Relaxed structures from a DFT study of the reaction Ga(C2H5)3(g) → Ga(C2H5)2* + C2H5* (dissociative adsorption; Ga(C2H5)2 goes to the N atom and C2H5 to the Al atom) at two bonded surface atoms (bare Al and bare N) on clean AlN(10-10)

They can include metastable forms and reference structures, such as a clean host or a free molecule. Learned potentials proposed many of the starting structures, and made any amorphous part.

A slab (Al48H16N48), relaxed in r2SCAN+rVV10 with the first 48 atoms held:
112
Lattice="12.4152 0 0 0 9.9456 0 0 0 27.5" pbc="T T F"
H 0 4.48 6
H 3.104 4.48 6
H 6.208 4.48 6
H 9.311 4.48 6
H 0 9.453 6
H 3.104 9.453 6
H 6.208 9.453 6
H 9.311 9.453 6
H 0 2.213 6.542
H 3.104 2.213 6.542
H 6.208 2.213 6.542
H 9.311 2.213 6.542
H 0 7.186 6.542
H 3.104 7.186 6.542
H 6.208 7.186 6.542
H 9.311 7.186 6.542
Al 0 0 7.501
Al 3.104 0 7.501
Al 6.208 0 7.501
Al 9.311 0 7.501
N 0 1.898 7.501
N 3.104 1.898 7.501
N 6.208 1.898 7.501
N 9.311 1.898 7.501
Al 0 4.973 7.501
Al 3.104 4.973 7.501
Al 6.208 4.973 7.501
Al 9.311 4.973 7.501
N 0 6.871 7.501
N 3.104 6.871 7.501
N 6.208 6.871 7.501
N 9.311 6.871 7.501
Al 1.552 2.486 8.397
Al 4.656 2.486 8.397
Al 7.76 2.486 8.397
Al 10.863 2.486 8.397
N 1.552 4.385 8.397
N 4.656 4.385 8.397
N 7.76 4.385 8.397
N 10.863 4.385 8.397
Al 1.552 7.459 8.397
Al 4.656 7.459 8.397
Al 7.76 7.459 8.397
Al 10.863 7.459 8.397
N 1.552 9.357 8.397
N 4.656 9.357 8.397
N 7.76 9.357 8.397
N 10.863 9.357 8.397
N 1.552 1.875 10.178
N 4.656 1.875 10.178
N 7.759 1.875 10.178
N 10.863 1.875 10.178
Al 1.552 4.937 10.197
Al 4.656 4.937 10.197
Al 7.759 4.937 10.197
Al 10.863 4.937 10.197
N 1.552 6.848 10.178
N 4.656 6.848 10.178
N 7.759 6.848 10.178
N 10.863 6.848 10.178
Al 1.552 9.91 10.197
Al 4.656 9.91 10.197
Al 7.76 9.91 10.197
Al 10.863 9.91 10.197
Al 0 2.482 11.046
Al 3.104 2.482 11.046
Al 6.207 2.482 11.046
Al 9.311 2.481 11.046
Al 0 7.454 11.046
Al 3.104 7.454 11.046
Al 6.208 7.454 11.046
Al 9.311 7.454 11.046
N 0 4.366 11.088
N 3.104 4.366 11.088
N 6.208 4.366 11.088
N 9.311 4.366 11.088
N 0 9.338 11.088
N 3.104 9.338 11.088
N 6.208 9.338 11.088
N 9.311 9.338 11.088
N 0 1.851 12.881
N 3.104 1.851 12.881
N 6.208 1.851 12.881
N 9.311 1.851 12.881
N 0 6.824 12.881
N 3.104 6.824 12.881
N 6.208 6.824 12.881
N 9.311 6.824 12.881
Al 0 4.924 12.96
Al 3.104 4.924 12.96
Al 6.207 4.924 12.959
Al 9.311 4.924 12.959
Al 0 9.897 12.959
Al 3.104 9.897 12.959
Al 6.208 9.896 12.959
Al 9.311 9.896 12.959
Al 1.552 2.591 13.525
Al 4.656 2.592 13.525
Al 7.759 2.592 13.525
Al 10.863 2.592 13.525
Al 1.552 7.565 13.525
Al 4.656 7.565 13.525
Al 7.759 7.564 13.525
Al 10.863 7.565 13.525
N 1.552 4.34 13.728
N 4.656 4.341 13.727
N 7.759 4.341 13.727
N 10.863 4.34 13.727
N 1.552 9.314 13.728
N 4.656 9.314 13.727
N 7.76 9.313 13.727
N 10.863 9.313 13.727

A slab (Al48C6GaH31N48), relaxed in r2SCAN+rVV10 with the first 48 atoms held:
134
Lattice="12.4152 0 0 0 9.9456 0 0 0 27.5" pbc="T T F"
H 0 4.48 6
H 3.104 4.48 6
H 6.208 4.48 6
H 9.311 4.48 6
H 0 9.453 6
H 3.104 9.453 6
H 6.208 9.453 6
H 9.311 9.453 6
H 0 2.213 6.542
H 3.104 2.213 6.542
H 6.208 2.213 6.542
H 9.311 2.213 6.542
H 0 7.186 6.542
H 3.104 7.186 6.542
H 6.208 7.186 6.542
H 9.311 7.186 6.542
Al 0 0 7.501
Al 3.104 0 7.501
Al 6.208 0 7.501
Al 9.311 0 7.501
N 0 1.898 7.501
N 3.104 1.898 7.501
N 6.208 1.898 7.501
N 9.311 1.898 7.501
Al 0 4.973 7.501
Al 3.104 4.973 7.501
Al 6.208 4.973 7.501
Al 9.311 4.973 7.501
N 0 6.871 7.501
N 3.104 6.871 7.501
N 6.208 6.871 7.501
N 9.311 6.871 7.501
Al 1.552 2.486 8.397
Al 4.656 2.486 8.397
Al 7.76 2.486 8.397
Al 10.863 2.486 8.397
N 1.552 4.385 8.397
N 4.656 4.385 8.397
N 7.76 4.385 8.397
N 10.863 4.385 8.397
Al 1.552 7.459 8.397
Al 4.656 7.459 8.397
Al 7.76 7.459 8.397
Al 10.863 7.459 8.397
N 1.552 9.357 8.397
N 4.656 9.357 8.397
N 7.76 9.357 8.397
N 10.863 9.357 8.397
N 1.556 1.876 10.18
N 4.654 1.872 10.171
N 7.757 1.878 10.178
N 10.861 1.874 10.175
Al 1.553 4.944 10.192
Al 4.655 4.95 10.185
Al 7.755 4.941 10.196
Al 10.86 4.942 10.196
N 1.569 6.85 10.189
N 7.755 6.849 10.177
N 4.652 6.85 10.176
N 10.87 6.85 10.183
Al 1.555 9.905 10.198
Al 4.653 9.907 10.193
Al 7.759 9.91 10.195
Al 10.865 9.906 10.197
Al 3.113 2.471 11.049
Al 6.198 2.471 11.042
Al 9.311 2.482 11.039
Al 12.414 2.48 11.037
Al 9.31 7.452 11.045
N 3.114 4.361 11.085
N 6.193 4.357 11.092
N 9.306 4.367 11.093
N 12.414 4.366 11.082
Al 0.018 7.452 11.062
Al 3.121 7.46 11.095
Al 6.194 7.462 11.055
N 0 9.336 11.084
N 3.106 9.343 11.087
N 6.208 9.347 11.08
N 9.311 9.337 11.087
N 6.209 6.828 12.848
N 12.405 1.844 12.865
N 3.123 1.859 12.884
N 6.196 1.87 12.873
N 9.31 1.853 12.873
Al 3.068 4.944 12.903
Al 6.223 4.947 12.918
Al 12.409 4.924 12.945
N 0.021 6.829 12.896
N 3.133 6.832 12.929
N 9.312 6.825 12.886
Al 6.19 9.893 12.944
Al 9.306 4.928 12.967
Al 0.007 9.887 12.951
Al 3.117 9.881 12.955
Al 9.308 9.894 12.957
Al 1.547 2.562 13.497
Al 7.759 2.592 13.501
Al 10.863 2.588 13.515
Al 7.75 7.567 13.515
Al 10.872 7.565 13.518
Al 4.656 2.539 13.619
Al 1.576 7.559 13.634
N 1.55 4.31 13.697
N 7.742 4.34 13.737
N 10.861 4.338 13.731
Al 4.703 7.522 13.736
N 1.556 9.332 13.724
N 4.658 9.318 13.732
N 7.75 9.322 13.722
N 10.863 9.315 13.725
N 4.632 4.362 13.773
H 1.284 6.201 15.088
H 5.838 7.904 15.323
H 5.61 1.962 15.385
Ga 4.478 5.116 15.613
H 6.6 6.381 15.687
H 2.359 7.57 15.741
H 3.885 2.276 15.846
C 5.641 6.917 15.782
C 1.808 6.64 15.962
C 4.936 2.318 16.189
H 2.138 4.599 16.505
C 2.714 5.528 16.472
C 5.345 3.693 16.723
H 6.434 3.772 16.746
H 1.012 6.933 16.653
H 5.013 1.491 16.902
C 5.38 7.288 17.251
H 4.436 7.827 17.353
H 2.998 5.754 17.505
H 6.172 7.933 17.641
H 4.991 3.787 17.753
H 5.327 6.408 17.895

A slab (Al48C6GaH31N48), relaxed in r2SCAN+rVV10 with the first 48 atoms held:
134
Lattice="12.4152 0 0 0 9.9456 0 0 0 27.5" pbc="T T F"
H 0 4.48 6
H 3.104 4.48 6
H 6.208 4.48 6
H 9.311 4.48 6
H 0 9.453 6
H 3.104 9.453 6
H 6.208 9.453 6
H 9.311 9.453 6
H 0 2.213 6.542
H 3.104 2.213 6.542
H 6.208 2.213 6.542
H 9.311 2.213 6.542
H 0 7.186 6.542
H 3.104 7.186 6.542
H 6.208 7.186 6.542
H 9.311 7.186 6.542
Al 0 0 7.501
Al 3.104 0 7.501
Al 6.208 0 7.501
Al 9.311 0 7.501
N 0 1.898 7.501
N 3.104 1.898 7.501
N 6.208 1.898 7.501
N 9.311 1.898 7.501
Al 0 4.973 7.501
Al 3.104 4.973 7.501
Al 6.208 4.973 7.501
Al 9.311 4.973 7.501
N 0 6.871 7.501
N 3.104 6.871 7.501
N 6.208 6.871 7.501
N 9.311 6.871 7.501
Al 1.552 2.486 8.397
Al 4.656 2.486 8.397
Al 7.76 2.486 8.397
Al 10.863 2.486 8.397
N 1.552 4.385 8.397
N 4.656 4.385 8.397
N 7.76 4.385 8.397
N 10.863 4.385 8.397
Al 1.552 7.459 8.397
Al 4.656 7.459 8.397
Al 7.76 7.459 8.397
Al 10.863 7.459 8.397
N 1.552 9.357 8.397
N 4.656 9.357 8.397
N 7.76 9.357 8.397
N 10.863 9.357 8.397
N 1.563 1.881 10.186
N 4.653 1.874 10.174
N 7.757 1.88 10.177
N 10.87 1.877 10.183
Al 1.551 4.932 10.195
Al 4.656 4.939 10.186
Al 7.755 4.933 10.2
Al 10.859 4.936 10.194
N 1.553 6.846 10.179
N 4.655 6.848 10.176
N 7.758 6.843 10.179
N 10.86 6.849 10.178
Al 1.553 9.919 10.197
Al 4.655 9.915 10.193
Al 7.762 9.915 10.193
Al 10.866 9.913 10.198
Al 9.312 2.48 11.045
Al 6.208 7.45 11.042
Al 3.104 7.463 11.039
Al 9.309 7.453 11.047
Al 12.413 7.46 11.042
Al 0.013 2.48 11.062
Al 3.119 2.47 11.086
Al 6.193 2.477 11.056
N 3.117 4.361 11.075
N 6.193 4.368 11.099
N 9.306 4.365 11.092
N 12.409 4.364 11.076
N 0.002 9.344 11.092
N 3.104 9.345 11.088
N 6.209 9.331 11.076
N 9.312 9.338 11.088
N 0.019 1.858 12.906
N 3.119 1.866 12.917
N 6.207 1.861 12.851
N 9.317 1.851 12.881
Al 3.085 4.923 12.897
Al 6.205 4.912 12.949
Al 12.408 4.928 12.934
N 3.115 6.823 12.872
N 6.202 6.813 12.886
N 9.304 6.822 12.886
N 12.407 6.829 12.87
Al 6.218 9.907 12.925
Al 9.304 4.919 12.966
Al 0.007 9.901 12.971
Al 3.097 9.913 12.958
Al 9.314 9.897 12.959
Al 7.753 2.575 13.514
Al 10.87 2.591 13.523
Al 1.552 7.552 13.513
Al 4.658 7.583 13.507
Al 7.753 7.565 13.529
Al 10.86 7.566 13.521
Al 1.568 2.602 13.604
N 7.746 4.328 13.734
N 10.863 4.342 13.729
N 1.551 4.372 13.668
N 1.558 9.299 13.734
N 4.664 9.327 13.708
N 7.755 9.315 13.72
N 10.864 9.314 13.732
Al 4.687 2.454 13.759
N 4.623 4.33 13.762
H 5.402 1.049 15.211
H 2.262 1.998 15.496
Ga 4.45 4.168 15.734
C 5.261 2.001 15.755
H 6.291 2.377 15.886
H 0.777 2.954 15.912
H 6.748 5.147 16.091
C 1.795 2.698 16.229
H 2.07 4.831 16.202
C 2.629 3.952 16.529
H 5.504 6.325 16.487
C 5.809 5.277 16.64
H 3.8 0.956 16.978
C 4.714 1.534 17.114
H 1.686 2.042 17.095
H 5.434 0.882 17.613
H 2.753 4.04 17.612
H 4.488 2.355 17.797
C 6.005 5.014 18.132
H 6.38 4.003 18.309
H 6.723 5.705 18.583
H 5.07 5.111 18.689

A slab (Al48C6GaH31N48), relaxed in r2SCAN+rVV10 with the first 48 atoms held:
134
Lattice="12.4152 0 0 0 9.9456 0 0 0 27.5" pbc="T T F"
H 0 4.48 6
H 3.104 4.48 6
H 6.208 4.48 6
H 9.311 4.48 6
H 0 9.453 6
H 3.104 9.453 6
H 6.208 9.453 6
H 9.311 9.453 6
H 0 2.213 6.542
H 3.104 2.213 6.542
H 6.208 2.213 6.542
H 9.311 2.213 6.542
H 0 7.186 6.542
H 3.104 7.186 6.542
H 6.208 7.186 6.542
H 9.311 7.186 6.542
Al 0 0 7.501
Al 3.104 0 7.501
Al 6.208 0 7.501
Al 9.311 0 7.501
N 0 1.898 7.501
N 3.104 1.898 7.501
N 6.208 1.898 7.501
N 9.311 1.898 7.501
Al 0 4.973 7.501
Al 3.104 4.973 7.501
Al 6.208 4.973 7.501
Al 9.311 4.973 7.501
N 0 6.871 7.501
N 3.104 6.871 7.501
N 6.208 6.871 7.501
N 9.311 6.871 7.501
Al 1.552 2.486 8.397
Al 4.656 2.486 8.397
Al 7.76 2.486 8.397
Al 10.863 2.486 8.397
N 1.552 4.385 8.397
N 4.656 4.385 8.397
N 7.76 4.385 8.397
N 10.863 4.385 8.397
Al 1.552 7.459 8.397
Al 4.656 7.459 8.397
Al 7.76 7.459 8.397
Al 10.863 7.459 8.397
N 1.552 9.357 8.397
N 4.656 9.357 8.397
N 7.76 9.357 8.397
N 10.863 9.357 8.397
N 1.554 1.877 10.178
N 4.655 1.874 10.174
N 7.761 1.878 10.176
N 10.868 1.876 10.182
Al 1.554 4.938 10.198
Al 4.656 4.943 10.188
Al 7.753 4.939 10.201
Al 10.86 4.938 10.193
N 1.56 6.849 10.184
N 4.656 6.846 10.173
N 7.751 6.847 10.183
N 10.862 6.849 10.177
Al 1.553 9.911 10.196
Al 4.655 9.909 10.194
Al 7.76 9.91 10.194
Al 10.865 9.912 10.198
Al 6.205 2.476 11.04
Al 9.314 2.481 11.044
Al 0.002 7.458 11.041
Al 9.309 7.455 11.042
Al 0.008 2.48 11.056
Al 3.105 2.475 11.053
N 3.12 4.363 11.088
N 6.19 4.364 11.106
N 9.307 4.366 11.088
N 12.411 4.365 11.077
Al 3.12 7.457 11.063
Al 6.193 7.453 11.062
N 0.001 9.342 11.09
N 3.104 9.34 11.082
N 6.21 9.337 11.08
N 9.312 9.34 11.088
N 0.012 1.855 12.899
N 3.099 1.856 12.874
N 6.222 1.858 12.855
N 9.316 1.854 12.882
Al 3.091 4.928 12.926
Al 12.409 4.928 12.938
N 3.136 6.827 12.891
N 6.185 6.824 12.892
N 9.31 6.826 12.877
N 12.412 6.827 12.871
Al 3.106 9.894 12.947
Al 6.207 9.895 12.938
Al 6.203 4.927 12.958
Al 9.309 4.928 12.957
Al 0.006 9.897 12.967
Al 9.313 9.897 12.96
Al 7.763 2.595 13.513
Al 10.869 2.594 13.526
Al 1.56 7.551 13.507
Al 7.752 7.564 13.509
Al 10.864 7.568 13.519
Al 4.666 2.489 13.579
Al 1.56 2.597 13.578
N 7.752 4.347 13.727
N 10.862 4.344 13.724
N 1.549 4.359 13.679
Al 4.661 7.578 13.679
N 1.56 9.3 13.725
N 7.756 9.313 13.724
N 10.864 9.316 13.732
N 4.66 9.352 13.719
N 4.633 4.292 13.812
H 5.638 6.761 15.344
H 4.697 1.728 15.389
H 3.81 6.917 15.396
H 2.3 2.176 15.492
H 6.285 1.177 15.883
Ga 4.475 4.554 15.861
C 4.72 6.566 15.926
H 6.838 3.566 16.035
H 1.95 4.787 16.147
C 5.485 1.86 16.189
C 2.099 2.672 16.471
C 5.892 3.297 16.511
H 1.017 2.617 16.634
C 2.66 4.087 16.591
H 4.958 1.384 17.018
H 4.882 8.41 17.1
H 2.566 1.971 17.167
C 4.806 7.329 17.244
H 6.042 3.387 17.589
H 2.713 4.325 17.661
H 5.679 7.003 17.813
H 3.925 7.131 17.857
